Relaxed structures: amorphous SiO2/HfO2 with an oxide layer of 75% U and 25% Sr

Each slab has the added oxide between SiO2 below and HfO2 above. Learned potentials melted, quenched and relaxed it. DFT then relaxed only its middle, for up to 12 steps.

A slab (Hf24O116Si24Sr2U6), relaxed in r2SCAN:
172
Lattice="10.5 0 0 0 10.5 0 0 0 30" pbc="T T F"
O 4.05 3.231 5.096
O 6.595 4.036 5.169
O 1.349 4.02 5.349
O 7.47 6.649 5.359
O 6.12 1.372 5.506
O 5.039 7.69 5.514
O 3.249 5.728 5.579
Si 5.555 2.891 5.681
O 6.96 9.418 5.716
Si 2.902 4.169 5.829
O 9.084 4.483 5.768
Si 7.578 5.099 5.933
Si 6.583 7.89 5.996
O 8.576 0.774 6.188
Si 0.034 3.964 6.333
Si 3.808 7.034 6.343
Si 7.029 0.372 6.442
O 2.605 8.134 6.453
O 0.008 2.388 6.721
O 0.534 10.145 6.685
Si 9.966 0.881 6.998
O 5.448 2.96 7.287
Si 1.488 8.949 7.339
O 2.979 3.756 7.42
O 0.316 5.029 7.525
O 6.995 5.216 7.469
O 6.71 7.757 7.62
O 4.504 6.445 7.717
O 0.514 7.755 7.895
O 6.599 0.377 8.066
Si 4.164 3.02 8.244
Si 6.077 6.374 8.187
O 2.411 9.719 8.425
O 9.461 0.794 8.527
Si 0.559 6.25 8.536
O 3.743 1.508 8.653
O 2.061 6.111 9.216
Si 2.612 0.537 9.358
Si 6.291 10.332 9.529
O 4.865 3.556 9.621
O 5.131 9.224 9.552
O 1.25 1.414 9.656
O 10.045 6.194 9.801
O 6.103 6.285 9.774
Si 10.124 1.37 9.895
O 9.452 2.837 10.212
O 7.62 9.737 10.2
O 5.623 1.033 10.389
Si 2.575 6.514 10.716
Si 5.461 2.561 10.789
O 3.682 7.657 10.831
O 3.09 10.376 10.761
Si 4.214 9.174 10.906
O 7.993 5.086 10.989
O 9.774 0.353 11.099
Si 8.39 3.543 11.248
O 6.966 2.818 11.296
Si 6.682 6.034 11.261
Si 10.257 6.836 11.297
O 9.475 8.226 11.34
Si 8.72 9.634 11.363
O 3.101 5.184 11.479
O 1.318 7.165 11.48
O 4.358 2.886 11.971
O 6.929 7.371 12.091
O 5.645 5.165 12.168
O 5.063 9.451 12.235
Si 4.22 4.503 12.427
O 9.948 5.841 12.536
O 9.065 3.362 12.723
O 8.083 9.882 12.835
O 0.858 1.158 13.377
O 1.04 3.849 13.432
Si 10.052 4.49 13.423
U 2.367 2.239 13.636
U 6.42 8.762 13.735
O 3.509 0.875 13.916
O 3.769 4.306 13.95
Sr 9.064 1.074 14.463
O 4.905 8.122 14.605
O 7.666 7.474 14.825
O 9.426 4.74 14.871
O 6.718 10.313 15.18
O 2.764 2.635 15.794
O 2.143 5.563 15.876
Hf 8.785 6.301 15.877
O 0.14 1.871 16.171
O 10.355 7.357 16.161
O 5.339 3.782 16.34
U 3.622 4.66 16.295
O 1.663 9.924 16.267
O 9.084 10.197 16.59
O 7.826 2.179 16.802
O 4.607 6.368 16.83
Sr 3.63 8.613 16.813
Hf 1.9 1.233 16.995
Hf 7.119 10.347 17.173
O 7.581 5.664 17.331
Hf 10.493 8.908 17.344
O 6.18 8.653 17.499
O 5.651 1.135 17.843
Hf 9.639 1.821 17.874
U 6.633 3.295 18.076
Hf 6.111 6.776 18.228
O 0.439 0.256 18.368
O 1.14 2.642 18.413
O 3.075 0.332 18.609
O 3.797 3.003 18.631
O 2.385 5.354 18.619
O 9.134 8.101 18.639
O 1.636 8.491 18.683
O 5.703 4.778 18.844
O 8.281 0.566 18.922
O 8.773 3.422 18.873
O 4.302 7.377 19.39
Hf 4.726 1.151 19.689
U 2.385 3.673 19.834
O 6.17 2.532 19.892
Hf 2.149 6.919 19.958
O 6.77 7.238 20.077
U 1.605 10.313 20.149
O 0.284 6.562 20.302
O 5.361 9.934 20.37
Hf 9.011 7.414 20.515
O 0.282 1.251 20.633
O 0.656 3.944 20.654
O 0.008 9.252 20.748
Hf 8.949 0.262 20.797
Hf 9.206 3.81 20.837
O 3.012 1.739 20.888
Hf 5.196 8.098 20.962
O 2.788 8.778 21.135
O 2.854 5.422 21.17
O 8.331 5.509 21.199
O 8.288 2.082 21.325
O 8.012 9.071 21.316
O 4.209 0.274 22.916
O 9.458 0.275 22.91
O 4.207 3.77 22.917
O 9.456 3.772 22.912
O 4.204 7.269 22.911
O 9.454 7.27 22.905
O 1.679 0.274 23.11
O 6.926 0.27 23.107
O 1.676 3.771 23.111
O 6.926 3.769 23.11
O 1.673 7.272 23.1
O 6.924 7.27 23.099
Hf 2.793 2.023 23.401
Hf 8.042 2.02 23.394
Hf 2.79 5.523 23.395
Hf 8.04 5.521 23.389
Hf 2.79 9.02 23.392
Hf 8.04 9.02 23.387
Hf 0.204 0.27 24.497
Hf 5.455 0.268 24.501
Hf 0.201 3.771 24.5
Hf 5.454 3.769 24.502
Hf 0.201 7.271 24.492
Hf 5.453 7.268 24.495
O 1.347 2.022 24.924
O 4.156 2.024 24.881
O 6.599 2.018 24.921
O 9.405 2.023 24.872
O 1.346 5.524 24.918
O 4.154 5.524 24.872
O 6.598 5.522 24.916
O 9.403 5.526 24.868
O 1.348 9.018 24.917
O 4.156 9.019 24.867
O 6.6 9.017 24.917
O 9.405 9.022 24.862

A slab (Hf24O116Si24Sr2U6), relaxed in r2SCAN:
172
Lattice="10.5 0 0 0 10.5 0 0 0 30" pbc="T T F"
O 5.556 5.339 5.247
O 2.915 6.08 5.274
O 3.831 10.454 5.287
O 4.749 7.971 5.368
O 6.627 9.704 5.391
O 1.243 9.675 5.521
O 7.293 3.114 5.799
Si 4.431 6.442 5.753
O 9.223 9.119 5.789
Si 5.069 9.499 5.826
O 1.045 4.351 5.908
O 0.517 7.113 5.906
Si 2.395 0.167 6.085
O 1.891 1.73 6.14
O 9.864 2.401 6.211
Si 6.113 4.17 6.246
Si 1.555 5.878 6.163
Si 0.204 8.68 6.298
Si 7.862 9.688 6.467
Si 0.844 2.901 6.644
O 4.822 3.277 6.718
Si 8.362 2.306 6.777
O 8.015 0.734 6.956
O 4.457 6.346 7.367
O 5.171 9.845 7.425
O 6.718 4.893 7.584
O 2.683 10.059 7.572
O 1.917 5.953 7.745
O 7.599 8.615 7.682
O 0.293 8.938 7.905
O 8.348 3.036 8.248
Si 4.509 2.993 8.297
O 0.941 3.118 8.258
Si 3.371 5.82 8.43
Si 4.021 10.445 8.407
O 3.85 1.557 8.496
Si 7.117 3.914 8.828
O 3.652 4.265 8.847
O 5.883 2.926 9.148
Si 7.691 8.491 9.296
Si 0.044 9.266 9.492
O 10.026 0.326 9.643
Si 0.699 3.666 9.746
O 9.22 8.276 9.806
O 4.17 9.774 9.839
O 3.481 6.5 9.899
O 6.858 7.229 9.856
O 0.715 5.205 10.029
O 7.108 9.794 10.043
O 7.438 4.742 10.17
O 9.871 2.939 10.342
O 1.88 2.879 10.618
O 1.068 8.881 10.639
Si 9.697 1.423 10.798
Si 6.908 6.052 10.95
O 8.153 1.362 11.265
Si 7.158 0.118 11.439
Si 3.829 5.901 11.361
Si 4.39 10.144 11.382
Sr 0.182 6.814 11.541
O 5.628 0.648 11.629
O 5.426 5.907 11.59
O 3.008 0.277 11.934
O 3.414 4.457 11.986
O 0.149 1.144 12.113
Si 2.124 3.465 12.074
O 7.913 6.315 12.221
O 4.729 8.786 12.208
O 2.981 6.889 12.386
O 0.874 4.348 12.696
O 7.655 9.714 12.713
O 2.462 2.401 13.229
Si 3.76 8.018 13.248
U 1.565 0.335 13.369
O 8.837 3.943 13.86
Si 10.412 4.343 14.027
O 2.835 9.11 14.037
O 0.004 9.897 14.052
O 10.131 5.989 14.186
U 7.986 5.856 14.334
O 4.513 7.302 14.477
O 7.785 1.217 14.633
U 8.22 9.981 14.76
Sr 3.643 3.751 14.893
O 6.169 5.208 14.877
O 8.354 8.139 14.889
O 5.902 9.593 15.116
O 5.141 1.874 15.177
O 0.619 3.533 15.241
O 1.978 0.999 15.384
U 4.459 8.826 16.04
O 8.171 5.821 16.231
O 10.043 0.843 16.494
O 7.305 3.221 16.512
U 6.09 1.761 16.772
U 0.95 2.036 16.862
Hf 6.298 5.207 17.049
O 3.021 8.161 17.03
O 7.622 10.463 17.012
O 4.422 0.153 17.134
O 4.887 3.705 17.093
O 5.302 6.994 17.075
O 2.392 3.264 17.277
O 1.9 0.972 18.464
Hf 8.808 0.169 18.655
O 7.328 2.022 18.727
O 10.267 4.77 18.686
O 7.485 5.021 18.689
O 10.084 9.219 18.706
O 9.983 1.913 18.82
Hf 3.926 7.141 18.841
O 5.048 5.349 18.904
O 5.047 8.909 18.865
O 4.632 1.838 18.983
Hf 3.698 3.767 18.986
O 2.558 5.645 19.167
Hf 8.773 3.581 19.274
Hf 3.555 10.421 19.252
O 2.542 8.526 19.502
O 7.396 10.387 20.088
O 2.093 3.347 20.173
Hf 0.859 5.19 20.225
Hf 0.732 8.921 20.318
Hf 0.933 1.686 20.404
Hf 6.118 1.863 20.41
Hf 6.386 5.403 20.456
O 7.375 7.138 20.453
Hf 6.284 8.755 20.481
O 2.181 0.15 20.765
O 4.839 3.608 20.794
O 7.398 3.567 20.794
O 0.123 7.041 20.758
O 4.79 7.082 20.794
O 4.901 0.103 20.871
O 10.059 0.144 20.857
O 10.093 3.545 20.901
O 0.767 1.83 22.512
O 6.017 1.83 22.51
O 0.768 5.33 22.514
O 6.018 5.332 22.512
O 0.771 8.825 22.517
O 6.019 8.828 22.512
O 3.49 1.838 22.706
O 8.739 1.829 22.704
O 3.489 5.341 22.708
O 8.741 5.333 22.708
O 3.49 8.835 22.707
O 8.742 8.829 22.707
Hf 4.605 0.086 22.993
Hf 9.856 0.081 22.994
Hf 4.605 3.589 22.994
Hf 9.855 3.581 22.994
Hf 4.608 7.087 22.996
Hf 9.859 7.081 22.999
Hf 2.02 1.836 24.096
Hf 7.268 1.829 24.094
Hf 2.02 5.337 24.1
Hf 7.27 5.331 24.097
Hf 2.022 8.834 24.101
Hf 7.271 8.829 24.097
O 0.724 0.086 24.469
O 3.166 0.088 24.518
O 5.973 0.084 24.468
O 8.415 0.08 24.519
O 0.724 3.587 24.47
O 3.166 3.588 24.52
O 5.974 3.585 24.468
O 8.415 3.578 24.517
O 0.728 7.081 24.475
O 3.172 7.088 24.527
O 5.978 7.082 24.47
O 8.42 7.082 24.525

A slab (Hf24O116Si24Sr2U6), relaxed in r2SCAN:
172
Lattice="10.5 0 0 0 10.5 0 0 0 30" pbc="T T F"
O 7.792 6.409 5.208
O 9.318 0.576 5.321
O 5.131 6.697 5.316
O 0.735 9.336 5.345
O 4.4 3.028 5.398
O 6.5 4.325 5.361
O 9.634 3.344 5.492
O 7.236 1.981 5.646
O 1.735 3.892 5.583
O 2.828 7.731 5.605
O 10.344 5.91 5.699
Si 6.416 5.857 5.782
Si 8.843 1.992 5.981
Si 5.953 2.95 5.963
O 9.013 8.357 5.961
Si 0.259 4.372 6.102
Si 9.833 9.723 6.058
Si 9.035 6.769 6.163
Si 2.049 9.017 6.203
Si 3.193 3.701 6.311
O 2.794 10.474 6.31
Si 3.943 6.858 6.418
O 3.531 5.275 6.792
O 3.059 2.506 7.433
O 6.294 5.914 7.412
O 9.304 1.963 7.55
O 5.747 2.725 7.552
Si 2.815 0.906 7.663
O 0.318 4.396 7.729
O 8.743 6.346 7.736
O 4.352 7.884 7.655
O 1.593 8.544 7.685
O 9.842 10.011 7.658
Si 10.226 0.905 8.384
O 1.346 0.961 8.354
O 3.918 0.04 8.548
Si 7.461 5.685 8.514
O 7.516 4.09 8.831
Si 4.29 8.894 8.897
O 2.583 4.601 8.962
Si 1.019 4.976 9.043
Si 6.154 3.192 9.056
O 1.007 6.572 9.249
Si 1.51 8.101 9.229
O 5.046 4.231 9.708
O 5.733 8.856 9.65
O 7.225 6.619 9.813
O 3.031 8.395 9.817
O 9.702 1.007 9.874
O 6.195 1.94 10.084
O 3.305 2.333 10.142
Si 3.503 3.965 10.094
O 0.455 8.925 10.097
O 0.432 4.238 10.364
Si 6.901 8.031 10.554
O 8.279 8.98 10.685
U 4.366 0.996 11.211
Si 9.848 8.98 11.267
Sr 8.086 1.042 11.47
O 2.838 4.444 11.489
Si 1.253 4.109 11.769
O 6.346 7.76 12.026
O 5.622 10.317 11.959
O 10.003 7.606 12.125
O 2.699 0.404 12.175
O 10.126 10.237 12.264
O 0.918 2.736 12.528
O 4.698 2.282 12.726
O 0.715 5.287 12.717
Hf 1.005 0.82 13.318
Si 0.038 6.653 13.297
O 7.48 9.803 13.727
U 5.982 8.806 13.883
O 4.529 7.718 14.149
O 3.141 4.497 14.24
O 1.279 7.296 14.159
O 9.384 6.121 14.287
O 4.831 10.483 14.6
O 2.667 1.71 14.728
O 10.45 1.626 14.808
O 5.779 5.148 14.755
O 1.116 9.851 14.771
U 4.542 2.007 14.901
Sr 0.555 3.958 14.985
O 6.287 2.201 15.12
Si 1.278 8.383 15.359
U 3.867 5.62 15.485
O 7.083 7.46 15.473
U 7.686 5.679 15.616
O 8.483 4.014 15.684
O 2.661 8.214 16.22
O 0.022 8.014 16.318
O 1.992 5.187 16.618
Hf 0.412 1.04 16.684
O 4.469 3.78 16.74
O 4.613 6.336 17.031
O 0.941 2.835 17.221
O 4.432 10.069 17.35
Si 3.004 9.304 17.401
O 1.801 10.342 17.416
O 9.016 6.16 17.476
O 6.821 5.098 17.582
Si 10.139 7.283 17.693
O 9.387 0.56 17.801
Hf 1.521 4.457 18.434
U 5.007 4.487 18.6
O 0.765 6.537 18.599
O 9.745 8.412 18.787
O 6.689 3.129 18.892
O 3.137 3.205 18.875
O 6.806 8.523 18.945
O 3.245 8.557 18.853
O 6.679 0.503 19.066
O 10.069 3.853 19.097
Hf 8.203 4.642 19.119
O 3.432 5.707 19.214
Hf 5.121 9.714 19.204
Hf 8.449 10.01 19.19
O 6.141 5.574 19.946
O 1.276 1.102 20.02
O 8.619 6.178 20.33
O 4.588 0.699 20.466
Hf 2.988 2.031 20.507
Hf 6.594 1.976 20.503
Hf 10.255 2.275 20.49
Hf 2.926 7.303 20.498
Hf 6.903 7.349 20.54
Hf 10.394 7.273 20.527
O 8.666 0.942 20.564
O 4.935 3.256 20.903
O 8.246 3.444 20.906
O 1.424 6.022 20.909
O 4.953 8.3 20.852
O 1.412 8.621 20.933
O 1.44 3.389 21.032
O 8.463 8.687 20.989
O 3.166 2.221 22.609
O 6.667 2.222 22.611
O 10.169 2.22 22.609
O 3.169 7.473 22.601
O 6.67 7.472 22.603
O 10.169 7.471 22.601
O 3.166 4.747 22.796
O 6.667 4.748 22.799
O 10.169 4.747 22.799
O 3.174 10 22.798
O 6.672 10.001 22.795
O 10.168 9.999 22.799
Hf 1.417 3.63 23.091
Hf 4.916 3.632 23.088
Hf 8.417 3.632 23.09
Hf 1.421 8.884 23.081
Hf 4.922 8.884 23.082
Hf 8.419 8.883 23.084
Hf 3.171 0.967 24.192
Hf 6.67 0.968 24.192
Hf 10.169 0.967 24.193
Hf 3.168 6.22 24.184
Hf 6.669 6.22 24.186
Hf 10.17 6.219 24.186
O 1.416 2.26 24.567
O 4.914 2.264 24.565
O 8.421 2.262 24.565
O 1.419 5.07 24.616
O 4.916 5.074 24.61
O 8.418 5.072 24.613
O 1.417 7.512 24.554
O 4.919 7.515 24.556
O 8.421 7.513 24.558
O 1.421 10.318 24.612
O 4.924 10.321 24.614
O 8.417 10.319 24.617

A slab (Hf24O116Si24Sr2U6), relaxed in r2SCAN:
172
Lattice="10.5 0 0 0 10.5 0 0 0 30" pbc="T T F"
O 3.676 7.601 5.177
O 3.082 10.198 5.31
O 5.307 5.463 5.392
O 2.122 2.226 5.473
O 2.661 4.949 5.467
O 0.123 4.007 5.668
O 5.762 9.239 5.683
Si 3.829 6.07 5.774
O 0.396 0.261 5.901
O 7.866 4.524 5.925
O 7.292 7.121 5.917
Si 4.127 9.036 5.855
Si 1.979 0.696 6.049
O 8.884 2.026 6.026
Si 1.704 3.715 6.03
O 8.358 9.813 5.98
Si 6.698 5.622 6.272
Si 7.172 8.71 6.349
Si 9.169 3.607 6.35
Si 9.377 0.523 6.479
O 3.804 6.419 7.356
O 4.008 9.13 7.472
O 2.336 0.606 7.644
O 1.901 3.538 7.632
O 6.119 5.39 7.824
O 9.402 3.874 7.936
O 7.287 8.563 7.983
O 9.405 0.626 8.105
O 8.967 6.445 8.219
Si 4.685 5.792 8.547
Si 3.455 10.267 8.467
Si 9.754 5.168 8.84
O 0.86 5.498 8.893
Si 8.414 7.812 8.894
O 4.608 0.813 8.99
Si 2.034 4.372 9
O 3.602 4.786 9.225
O 9.695 8.766 9.192
Si 9.534 10.357 9.488
O 5.102 6.89 9.665
O 2.796 9.398 9.69
O 8.194 0.018 10.316
O 1.601 3.484 10.274
O 9.255 4.846 10.335
O 7.668 7.348 10.25
O 0.211 0.499 10.38
Si 4.616 1.222 10.618
Si 6.137 7.579 10.704
O 5.978 9.204 10.763
O 3.864 2.583 11.009
O 6.136 1.298 11.092
Si 3.012 9.317 11.299
Si 6.936 10.411 11.281
O 3.881 0.134 11.59
Si 2.405 2.981 11.573
Si 0.678 0.461 11.918
Si 9.351 5.271 11.889
O 9.883 6.889 11.866
O 3.523 7.942 11.938
O 1.543 9.554 12.036
O 1.564 1.75 12.231
O 5.905 7.057 12.201
O 0.103 4.5 12.605
O 2.617 4.107 12.728
O 8.019 4.987 12.698
O 8.528 2.234 12.804
O 7.464 10.228 12.802
O 10.009 0.09 13.002
Si 4.616 7.473 13.111
Si 8.538 0.786 13.445
U 0.043 8.01 13.404
Si 1.375 4.875 13.524
O 1.483 6.496 13.56
O 6.023 3.149 13.961
O 4.307 6.261 14.127
O 8.962 7.15 14.232
O 4.763 8.665 14.193
U 7.735 3.6 14.392
O 0.778 8.822 14.825
O 8.289 1.011 15.021
O 9.32 4.101 15.003
O 1.519 4.389 15.049
Sr 4.061 4.03 15.067
O 2.326 1.582 15.234
O 7.065 5.404 15.694
Hf 4.46 7.587 15.891
U 8.195 6.86 16.232
O 8.733 8.66 16.313
O 3.239 6.096 16.511
O 10.303 6.453 16.72
O 6.317 7.682 16.657
U 1.435 1.922 16.764
O 10.269 0.784 16.911
Hf 1.457 5.344 16.934
O 7.11 2.714 16.963
O 3.452 8.897 17.001
Hf 8.126 0.978 17.061
O 2.894 3.43 17.159
O 0.186 3.535 17.214
O 6.598 10.2 17.321
Sr 10.381 8.707 18.146
O 8.184 7.333 18.517
O 1.786 7.31 18.612
O 8.689 2.138 18.798
O 4.965 7.521 18.834
U 6.739 8.852 18.83
O 8.519 10.121 18.809
O 1.733 10.178 18.788
O 1.521 2.241 18.933
O 4.972 2.271 18.857
Hf 6.768 3.423 18.942
O 5.092 4.766 18.904
O 8.511 4.709 18.958
O 1.501 4.818 18.98
U 3.226 8.74 19.033
O 4.944 10.026 19.108
Hf 3.379 3.5 19.252
Hf 10.219 3.523 19.286
O 10.208 7.268 20.303
Hf 5.075 6.121 20.438
Hf 8.508 6.195 20.381
Hf 1.491 0.851 20.503
Hf 8.639 0.856 20.489
Hf 5.064 1.016 20.484
O 6.847 2.112 20.516
Hf 1.434 6.256 20.457
O 6.795 7.444 20.52
O 3.276 2.087 20.718
O 3.232 7.366 20.685
O 10.29 2.131 20.752
O 6.826 10.085 20.823
O 3.34 4.83 20.86
O 10.274 4.829 20.908
O 6.755 4.874 20.881
O 3.201 10.053 20.915
O 10.318 10.126 20.908
O 1.535 0.727 22.564
O 5.035 0.729 22.559
O 8.526 0.728 22.561
O 1.537 5.978 22.569
O 5.039 5.981 22.57
O 8.528 5.979 22.572
O 1.539 3.449 22.758
O 5.036 3.452 22.763
O 8.534 3.453 22.76
O 1.538 8.699 22.76
O 5.041 8.699 22.763
O 8.537 8.699 22.76
Hf 10.287 4.566 23.049
Hf 3.29 9.813 23.044
Hf 6.787 9.815 23.044
Hf 10.287 9.814 23.046
Hf 3.288 4.566 23.051
Hf 6.785 4.569 23.054
Hf 1.537 1.977 24.147
Hf 5.035 1.975 24.147
Hf 8.533 1.978 24.146
Hf 1.538 7.229 24.152
Hf 5.039 7.228 24.157
Hf 8.536 7.229 24.156
O 3.289 0.679 24.517
O 6.782 0.682 24.518
O 10.28 0.681 24.517
O 3.288 5.931 24.526
O 6.784 5.932 24.534
O 10.288 5.932 24.524
O 3.284 3.121 24.576
O 6.785 3.124 24.577
O 10.288 3.122 24.57
O 3.288 8.374 24.575
O 6.79 8.377 24.579
O 10.288 8.375 24.575

A slab (Hf24O116Si24Sr2U6), relaxed in r2SCAN:
172
Lattice="10.5 0 0 0 10.5 0 0 0 30" pbc="T T F"
O 2.317 4.683 5.133
O 4.77 3.497 5.327
O 10.159 4.002 5.295
O 4.715 6.122 5.404
O 7.372 3.883 5.685
Si 3.841 4.795 5.726
O 1.594 2.268 5.907
Si 1.159 3.825 5.922
O 6.919 7.622 5.937
O 6.469 1.469 6.159
Si 6.066 3.047 6.21
Si 8.874 3.632 6.247
O 2.811 0.039 6.279
O 8.157 9.908 6.28
Si 5.41 7.195 6.414
O 8.982 2.022 6.54
O 4.389 8.449 6.482
O 9.612 7.793 6.694
Si 7.846 0.887 6.836
Si 8.081 8.376 6.821
Si 2.26 1.358 7.056
Si 3.17 9.232 7.173
O 3.602 4.779 7.325
O 1.856 8.238 7.339
O 1.033 4.197 7.508
O 8.996 4.578 7.57
O 5.712 3.369 7.782
Si 0.318 7.854 7.815
O 3.384 2.216 7.868
O 5.585 6.609 7.929
O 1.217 0.791 8.158
Si 4.162 3.597 8.267
O 7.768 0.681 8.422
Si 10.361 4.846 8.422
O 7.567 8.204 8.381
O 3.718 9.927 8.549
O 0.245 6.421 8.588
O 10.392 9.069 8.791
Si 6.324 7.442 9.114
Si 0.576 10.451 9.414
O 5.607 0.627 9.815
O 4.044 3.928 9.845
O 10.335 4.005 9.78
Si 7.194 0.873 9.894
O 5.386 8.494 9.899
Si 4.574 9.898 9.925
O 10.252 1.229 10.051
O 6.698 6.358 10.226
O 7.463 2.374 10.422
Si 0.154 2.683 10.68
O 1.393 9.879 10.686
O 7.885 10.307 10.908
O 1.724 2.821 11.109
O 3.776 10.098 11.308
O 7.773 4.625 11.698
Si 6.621 5.731 11.699
Si 8.03 3.06 11.773
U 3.59 3.607 11.776
O 9.613 2.826 11.909
Si 2.321 9.819 12.047
O 4.967 2.042 12.077
O 9.644 8.51 12.085
O 5.2 5.055 12.165
O 7.103 6.88 12.759
U 8.395 9.551 12.798
O 2.437 8.478 12.896
O 1.841 0.539 13.075
O 7.301 2.456 13.08
Si 5.974 1.536 13.28
O 6.661 0.009 13.358
O 3.258 3.49 13.537
O 1.489 5.623 13.699
O 9.771 0.351 13.849
O 0.588 2.72 14.041
Si 0.705 1.122 14.141
O 9.05 5.605 14.174
Si 7.865 6.676 14.218
O 8.182 8.253 14.54
O 5.167 1.771 14.625
Hf 0.204 4.59 14.693
O 0.474 8.182 14.748
U 2.068 7.42 14.873
O 3.666 6.575 15.147
Sr 4.908 4.362 15.241
O 6.718 6.182 15.271
O 3.894 9.679 15.562
O 1.262 0.845 15.698
O 7.267 2.999 15.721
U 3.784 0.898 16.148
O 0.91 5.652 16.282
O 3.522 2.693 16.528
O 10.397 3.338 16.576
Sr 7.681 9.807 16.56
Si 6.964 6.159 16.929
O 8.375 5.33 17.021
U 8.264 3.146 17.231
O 1.78 8.264 17.169
O 5.618 0.791 17.347
O 9.161 1.19 17.357
O 5.839 5.062 17.426
O 6.614 7.69 17.377
O 9.533 8.551 17.515
Hf 0.699 1.359 17.621
O 2.702 0.565 18.014
Hf 0.554 4.777 18.076
U 0.505 8.111 18.61
O 2.012 6.005 18.737
O 1.417 2.969 18.773
O 9.287 3.535 18.83
O 9.993 6.202 19.049
O 0.69 10.242 18.974
O 6.746 2.875 19.055
O 7.263 9.909 19.078
O 7.239 6.267 19.34
Hf 5.729 0.916 19.353
Hf 6.083 8.128 19.352
Hf 5.734 4.811 19.488
O 4.649 9.588 19.616
O 4.735 6.693 19.822
Hf 2.68 10.293 19.964
O 3.989 1.547 20.11
O 3.921 4.333 20.101
O 2.098 8.227 20.384
Hf 2.878 6.222 20.467
O 9.633 8.331 20.468
O 9.366 1.282 20.569
Hf 2.509 2.933 20.565
Hf 8.299 2.981 20.688
Hf 8.692 6.418 20.683
Hf 8.483 10.055 20.706
O 1.669 1.14 21.081
O 6.855 1.095 21.087
O 6.723 4.465 21.15
O 9.331 4.618 21.105
O 1.634 4.698 21.129
O 7.051 8.198 21.1
O 2.809 2.909 22.731
O 8.06 2.906 22.734
O 2.805 6.416 22.729
O 8.057 6.405 22.733
O 2.811 9.907 22.726
O 8.062 9.9 22.734
O 0.284 2.909 22.922
O 5.536 2.907 22.928
O 0.28 6.41 22.922
O 5.532 6.407 22.925
O 0.285 9.908 22.921
O 5.537 9.907 22.927
Hf 1.402 1.158 23.212
Hf 6.652 1.156 23.22
Hf 1.398 4.661 23.213
Hf 6.649 4.659 23.218
Hf 1.401 8.159 23.21
Hf 6.65 8.157 23.218
Hf 4.064 2.906 24.315
Hf 9.316 2.906 24.315
Hf 4.061 6.408 24.313
Hf 9.314 6.407 24.314
Hf 4.064 9.906 24.312
Hf 9.319 9.904 24.314
O 2.773 1.159 24.683
O 5.213 1.156 24.741
O 8.025 1.159 24.689
O 10.465 1.156 24.735
O 2.769 4.663 24.684
O 5.21 4.658 24.741
O 8.023 4.659 24.688
O 10.463 4.658 24.738
O 2.772 8.163 24.684
O 5.212 8.155 24.74
O 8.023 8.156 24.691
O 10.465 8.157 24.737
